Relaxed structures: P63/mmc MoTe2(0001) on C2/c LiTa3O8(11-1)

6 cells of MoTe2(0001) on 1 of LiTa3O8(11-1), with [11-20] along [1-10]; the film is strained by +5.0% and −4.8% in the plane and +0.3% along its normal. The learned potential PET-MAD placed the film on the substrate, for up to three pairs of terminations. DFT then relaxed up to 6 Å on each side of the interface, with the rest of the substrate held and the rest of the film rigid, and the same atoms of each slab alone.

The slab of C2/c LiTa3O8(11-1) alone (10 Li, 80 O and 30 Ta atoms), relaxed in r2SCAN+rVV10:
120
Lattice="7.4214 0 0 1.5306 8.796 0 0 0 35.84" pbc="T T F"
O 6.515 2.749 7.097
O 0.243 0.265 7.556
Ta 0.567 2.208 7.939
Li 4.927 2.217 7.987
O 2.581 1.261 8.144
O 1.407 3.916 8.283
O 5.03 0.337 8.649
O 8.309 6.695 8.925
Ta 8.302 8.567 9.126
O 3.362 5.448 9.311
Ta 4.703 8.787 9.337
O 5.387 6.952 9.44
O 7.308 1.771 9.601
O 4.698 3.256 9.673
Ta 1.577 5.109 9.745
Ta 5.189 5.146 10.006
O 2.946 8.293 10.041
O 6.994 4.679 10.217
O 2.156 3.444 10.848
O 3.649 0.849 10.958
O 8.011 8.514 11.106
Ta 3.805 2.72 11.312
Li 7.451 2.731 11.283
O 1.688 6.095 11.64
O 4.469 4.786 11.732
Ta 2.278 8.228 12.015
O 5.612 2.436 12.217
Li 6.417 8.312 12.197
O 1.084 1.234 12.472
O 4.007 7.385 12.492
O 6.464 6.328 12.852
O 0.787 3.932 13.187
O 3.307 2.695 13.292
Ta 4.597 5.81 13.429
Ta 8.194 5.84 13.431
O 1.426 7.737 13.648
O 4.721 0.443 13.876
Ta 5.375 2.34 14.093
Ta 1.551 2.37 14.095
O 2.84 5.485 14.232
O 5.361 4.249 14.337
O 7.091 1.852 14.646
O 2.144 0.694 14.925
O 5.082 6.876 15.083
O 7.936 5.726 15.31
Li 1.531 8.727 15.46
Ta 5.343 8.69 15.452
O 1.714 3.331 15.795
O 4.39 2.02 15.884
Li 6.104 5.42 16.219
Ta 2.292 5.457 16.227
O 7.12 8.421 16.369
O 2.553 7.271 16.596
O 3.96 4.657 16.754
O 6.434 3.499 17.032
O 0.744 1.102 17.342
O 4.795 8.662 17.447
Ta 0.73 3.011 17.586
Ta 4.554 2.981 17.584
O 1.383 4.908 17.803
O 6.209 6.41 18.031
Ta 6.863 8.307 18.248
Ta 3.038 8.337 18.25
O 2.798 2.656 18.387
O 5.318 1.419 18.492
O 8.579 7.818 18.801
O 3.632 6.661 19.079
O 5.039 4.047 19.238
O 7.893 2.897 19.465
Li 1.488 5.898 19.615
Ta 5.3 5.86 19.607
O 1.671 0.501 19.95
O 5.878 7.987 20.039
Ta 2.249 2.628 20.382
Li 6.062 2.59 20.374
O 7.078 5.591 20.524
O 2.51 4.441 20.751
O 3.917 1.827 20.909
O 6.392 0.67 21.187
O 2.232 7.069 21.497
O 4.752 5.833 21.601
Ta 0.687 0.181 21.741
Ta 4.511 0.152 21.738
O 1.34 2.078 21.957
O 6.166 3.581 22.186
Ta 2.996 5.507 22.405
Ta 6.82 5.478 22.403
O 4.285 8.622 22.542
O 6.831 7.403 22.625
O 1.128 4.996 22.982
O 3.595 3.937 23.346
O 4.975 1.291 23.366
O 0.449 0.088 23.616
Li 1.215 3.019 23.646
Ta 5.317 3.086 23.823
O 3.118 6.533 24.103
O 5.908 5.236 24.195
Ta 3.79 8.604 24.521
Li 7.561 8.565 24.521
O 7.018 2.819 24.724
O 2.433 1.676 24.876
O 5.436 7.873 24.975
O 8.016 6.632 25.585
O 4.662 3.026 25.792
Ta 2.404 6.189 25.836
Ta 6.016 6.213 26.078
O 6.185 0.754 26.22
O 2.9 8.075 26.162
O 2.21 4.364 26.349
Ta 2.896 2.534 26.502
O 4.232 5.874 26.526
Ta 6.719 2.758 26.697
O 6.712 4.624 26.909
O 1.044 2.192 27.185
O 6.199 7.409 27.533
O 3.497 1.251 27.677
Li 1.19 0.317 27.897
Ta 5.516 0.321 27.886
O 5.835 2.251 28.277
O 8.519 8.555 28.718
